Relaxed surfaces of SrLaMnSbO6 (Pc)

Miller indices refer to the conventional cell with roughly a = 5.7 Å, b = 5.9 Å, c = 10.0 Å, beta = 125.1°. A slab's termination, or an adsorbate's site, needn't be the most stable one. Unless it was free, the lattice is the bulk crystal's, which may come from another functional.

A (010) slab (8 La, 8 Mn, 48 O, 8 Sb and 8 Sr atoms), relaxed in HSE06+D4 with the first 40 atoms held:
80
Lattice="9.8643 0 0 3.3124 9.2925 0 0 0 26.7504" pbc="T T F"
O 6.208 2.093 6.861
O 2.932 6.74 6.861
O 9.025 4.296 7.061
O 5.749 8.943 7.061
Sb 5.04 3.484 7.591
Sb 11.628 8.13 7.591
Sr 4.869 0.099 7.719
Sr 11.457 4.746 7.719
O 9.757 0.415 7.957
Mn 1.703 1.046 7.965
O 3.318 2.07 8.009
La 8.205 2.373 8.045
O 6.481 5.061 7.957
Mn 8.291 5.692 7.965
O 9.906 6.716 8.009
La 4.93 7.019 8.045
O 10.805 2.713 9.18
O 7.53 7.359 9.18
O 6.897 0.21 9.264
O 3.621 4.856 9.264
O 5.626 2.779 9.415
O 12.214 7.425 9.415
O 2.168 0.091 9.723
O 8.757 4.737 9.723
La 3.265 2.47 10.417
La 9.853 7.116 10.417
O 8.399 2.153 10.587
O 5.123 6.799 10.587
Mn 6.493 1.224 10.705
Mn 3.217 5.87 10.705
Sr 9.781 0.044 10.769
Sb 9.854 3.526 10.781
Sr 6.505 4.69 10.769
Sb 6.578 8.172 10.781
O 4.634 0.354 10.862
O 11.223 5 10.862
O 1.158 2.357 11.928
O 4.057 4.266 11.851
O 7.746 7.004 11.928
O 10.645 8.912 11.851
O 6.097 2.369 12.306
O 2.821 7.015 12.306
O 8.993 4.252 12.387
O 5.717 8.899 12.387
Sr 4.853 0.043 13.447
O 9.547 0.366 13.355
Sb 4.929 3.527 13.446
Sr 11.442 4.689 13.447
O 6.271 5.012 13.355
Sb 11.517 8.173 13.446
Mn 1.555 1.219 13.519
Mn 8.143 5.866 13.519
O 3.497 2.14 13.638
O 10.085 6.787 13.638
La 8.195 2.465 13.807
La 4.919 7.111 13.807
O 7.086 0.071 14.484
O 3.811 4.717 14.484
O 10.564 2.796 14.783
O 7.288 7.442 14.783
O 1.944 0.207 14.945
O 8.533 4.853 14.945
O 5.887 2.726 15.03
O 12.475 7.372 15.03
La 3.295 2.366 16.148
La 9.883 7.012 16.148
Mn 6.651 1.028 16.243
O 8.264 2.039 16.184
Mn 3.375 5.674 16.243
O 4.988 6.685 16.184
O 4.826 0.432 16.268
O 11.415 5.078 16.268
Sr 9.812 0.103 16.498
Sr 6.536 4.749 16.498
Sb 9.997 3.483 16.598
Sb 6.721 8.13 16.598
O 4.107 4.277 17.136
O 10.695 8.923 17.136
O 1.298 2.1 17.319
O 7.886 6.746 17.319

A (010) slab with OH added as an adsorbate (1 H, 8 La, 8 Mn, 49 O, 8 Sb and 8 Sr atoms, net moment 1 μB), relaxed in HSE06+D4 with the first 40 atoms held:
82
Lattice="9.8643 0 0 3.3124 9.2925 0 0 0 26.7504" pbc="T T F"
O 6.208 2.093 6.861
O 2.932 6.74 6.861
O 9.025 4.296 7.061
O 5.749 8.943 7.061
Sb 5.04 3.484 7.591
Sb 11.628 8.13 7.591
Sr 4.869 0.099 7.719
Sr 11.457 4.746 7.719
O 9.757 0.415 7.957
Mn 1.703 1.046 7.965
O 3.318 2.07 8.009
La 8.205 2.373 8.045
O 6.481 5.061 7.957
Mn 8.291 5.692 7.965
O 9.906 6.716 8.009
La 4.93 7.019 8.045
O 10.805 2.713 9.18
O 7.53 7.359 9.18
O 6.897 0.21 9.264
O 3.621 4.856 9.264
O 5.626 2.779 9.415
O 12.214 7.425 9.415
O 2.168 0.091 9.723
O 8.757 4.737 9.723
La 3.265 2.47 10.417
La 9.853 7.116 10.417
O 8.399 2.153 10.587
O 5.123 6.799 10.587
Mn 6.493 1.224 10.705
Mn 3.217 5.87 10.705
Sr 9.781 0.044 10.769
Sb 9.854 3.526 10.781
Sr 6.505 4.69 10.769
Sb 6.578 8.172 10.781
O 4.634 0.354 10.862
O 11.223 5 10.862
O 1.158 2.357 11.928
O 4.057 4.266 11.851
O 7.746 7.004 11.928
O 10.645 8.912 11.851
O 6.074 2.344 12.287
O 2.821 7.023 12.295
O 9.008 4.286 12.387
O 5.717 8.904 12.383
O 6.277 4.971 13.282
Sr 4.858 0.015 13.447
O 9.551 0.37 13.36
Sb 4.918 3.524 13.439
Sr 11.449 4.686 13.445
Mn 1.592 1.231 13.543
Mn 8.112 5.839 13.521
Sb 11.545 8.187 13.454
O 3.504 2.146 13.71
O 10.107 6.839 13.666
La 4.934 7.055 13.743
La 8.193 2.491 13.789
O 3.841 4.811 14.418
O 7.118 0.121 14.548
O 10.543 2.776 14.743
O 7.272 7.336 14.719
O 2 0.181 14.94
O 8.518 4.836 14.949
O 5.873 2.721 14.98
O 2.654 7.393 15.028
O 4.999 0.141 16.06
O 8.262 1.947 16.097
La 9.782 7.014 16.106
Mn 6.707 0.952 16.21
O 11.38 5.122 16.207
Mn 3.368 5.667 16.184
O 5.043 6.651 16.182
La 3.582 2.167 16.298
Sr 9.877 0.135 16.427
Sb 6.648 7.949 16.544
Sb 10.147 3.488 16.568
Sr 6.553 4.487 16.664
O 4.038 4.288 17.089
O 10.736 8.939 17.132
O 1.456 2.102 17.27
O 7.839 6.612 17.307
O 5.971 2.077 17.576
H 6.089 1.639 18.42

A (010) slab (8 La, 8 Mn, 48 O, 8 Sb and 8 Sr atoms), relaxed in RPBE:
80
Lattice="10.0455 0 0 3.4077 9.4422 0 0 0 26.9622" pbc="T T F"
O 6.41 2.116 8.083
O 3.091 6.837 8.083
O 9.237 4.312 8.263
O 5.918 9.033 8.263
Sb 5.234 3.532 8.809
Sb 11.961 8.253 8.809
Sr 4.969 0.088 8.904
Sr 11.696 4.809 8.904
O 9.947 0.474 9.068
O 6.628 5.195 9.068
Mn 1.778 0.998 9.161
O 3.369 2.042 9.215
Mn 8.505 5.72 9.161
O 10.095 6.763 9.215
La 8.431 2.39 9.319
La 5.113 7.111 9.319
O 11.025 2.834 10.463
O 7.707 7.556 10.463
O 6.913 0.216 10.568
O 3.595 4.937 10.568
O 5.736 2.891 10.693
O 12.463 7.612 10.693
O 2.159 0.09 11.01
O 8.885 4.811 11.01
La 3.299 2.537 11.64
La 10.026 7.258 11.64
O 8.577 2.141 11.807
O 5.258 6.862 11.807
Mn 6.571 1.245 12.022
Mn 3.252 5.966 12.022
Sb 10.027 3.592 12.103
Sb 6.708 8.313 12.103
Sr 9.966 0.03 12.152
O 4.654 0.454 12.236
Sr 6.647 4.751 12.152
O 11.381 5.175 12.236
O 4.091 4.27 13.195
O 10.818 8.991 13.195
O 1.238 2.419 13.256
O 7.965 7.14 13.256
O 6.261 2.419 13.707
O 2.942 7.14 13.707
O 9.114 4.27 13.768
O 5.795 8.991 13.768
O 9.677 0.454 14.726
O 6.358 5.175 14.726
Sr 4.943 0.03 14.811
Sr 11.669 4.751 14.811
Mn 1.549 1.245 14.94
Sb 5.004 3.592 14.859
Mn 8.275 5.966 14.94
Sb 11.731 8.313 14.859
O 3.554 2.141 15.155
O 10.281 6.862 15.155
La 8.322 2.537 15.322
La 5.003 7.258 15.322
O 7.181 0.09 15.952
O 3.863 4.811 15.952
O 10.759 2.891 16.269
O 7.44 7.612 16.269
O 1.891 0.216 16.394
O 8.617 4.937 16.394
O 6.003 2.834 16.499
O 12.729 7.556 16.499
La 3.409 2.39 17.643
La 10.135 7.111 17.643
O 8.392 2.042 17.747
O 5.073 6.763 17.747
Mn 6.801 0.998 17.802
Mn 3.482 5.72 17.802
O 4.924 0.474 17.895
O 11.651 5.195 17.895
Sr 9.992 0.088 18.058
Sr 6.673 4.809 18.058
Sb 10.257 3.532 18.153
Sb 6.938 8.253 18.153
O 4.214 4.312 18.699
O 10.941 9.033 18.699
O 1.387 2.116 18.88
O 8.114 6.837 18.88

A (010) slab with H added as an adsorbate (1 H, 8 La, 8 Mn, 48 O, 8 Sb and 8 Sr atoms, net moment 1 μB), relaxed in RPBE with the first 56 atoms held:
81
Lattice="3.4077 9.4422 0 -10.0455 0 0 0 0 26.9622" pbc="T T F"
O -3.635 2.116 6.833
O -6.954 6.837 6.833
O -0.809 4.312 7.013
O -4.128 9.033 7.013
Sb -4.811 3.532 7.559
Sb 1.915 8.253 7.559
Sr -5.076 0.088 7.654
Sr 1.65 4.809 7.654
O -0.099 0.474 7.818
O -3.417 5.195 7.818
Mn -8.267 0.998 7.911
Mn -1.541 5.72 7.911
O -6.677 2.042 7.965
O 0.05 6.763 7.965
La -1.614 2.39 8.069
La -4.933 7.111 8.069
O 0.98 2.834 9.213
O -2.339 7.556 9.213
O -3.132 0.216 9.318
O -6.451 4.937 9.318
O -4.31 2.891 9.443
O 2.417 7.612 9.443
O -7.887 0.09 9.76
O -1.16 4.811 9.76
La -6.746 2.537 10.39
La -0.02 7.258 10.39
O -1.468 2.141 10.557
O -4.787 6.862 10.557
Mn -3.474 1.245 10.772
Mn -6.793 5.966 10.772
Sr -0.08 0.03 10.902
Sb -0.019 3.592 10.853
Sr -3.399 4.751 10.902
Sb -3.338 8.313 10.853
O -5.391 0.454 10.986
O 1.336 5.175 10.986
O -5.954 4.27 11.945
O 0.773 8.991 11.945
O -8.807 2.419 12.006
O -2.081 7.14 12.006
O -3.785 2.419 12.457
O -0.931 4.27 12.518
O -7.103 7.14 12.457
O -4.25 8.991 12.518
O -0.368 0.454 13.476
O -3.687 5.175 13.476
Sr -5.103 0.03 13.561
Sb -5.042 3.592 13.609
Sr 1.624 4.751 13.561
Sb 1.685 8.313 13.609
Mn -8.497 1.245 13.69
Mn -1.77 5.966 13.69
O -6.491 2.141 13.905
O 0.235 6.862 13.905
La -1.723 2.537 14.072
La -5.042 7.258 14.072
O -2.861 0.106 14.689
O -6.179 4.747 14.802
O -2.604 7.582 15.008
O 0.748 2.904 15.058
O -1.414 4.917 15.122
O -8.134 0.233 15.17
O -4.054 2.813 15.235
O 2.702 7.613 15.212
La -6.663 2.167 16.34
La 0.044 7.181 16.404
Mn -3.286 1.026 16.525
O -1.718 2.098 16.494
O -4.827 6.71 16.517
O -5.099 0.43 16.575
Mn -6.563 5.701 16.594
Sr -0.133 0.161 16.768
Sr -3.23 4.655 16.827
O 1.539 5.258 16.775
Sb 0.26 3.588 16.936
Sb -3.222 8.082 16.917
O 0.882 9.069 17.452
O -1.961 6.736 17.639
O -8.628 2.143 17.667
O -5.619 4 17.741
H -5.913 4.017 18.665
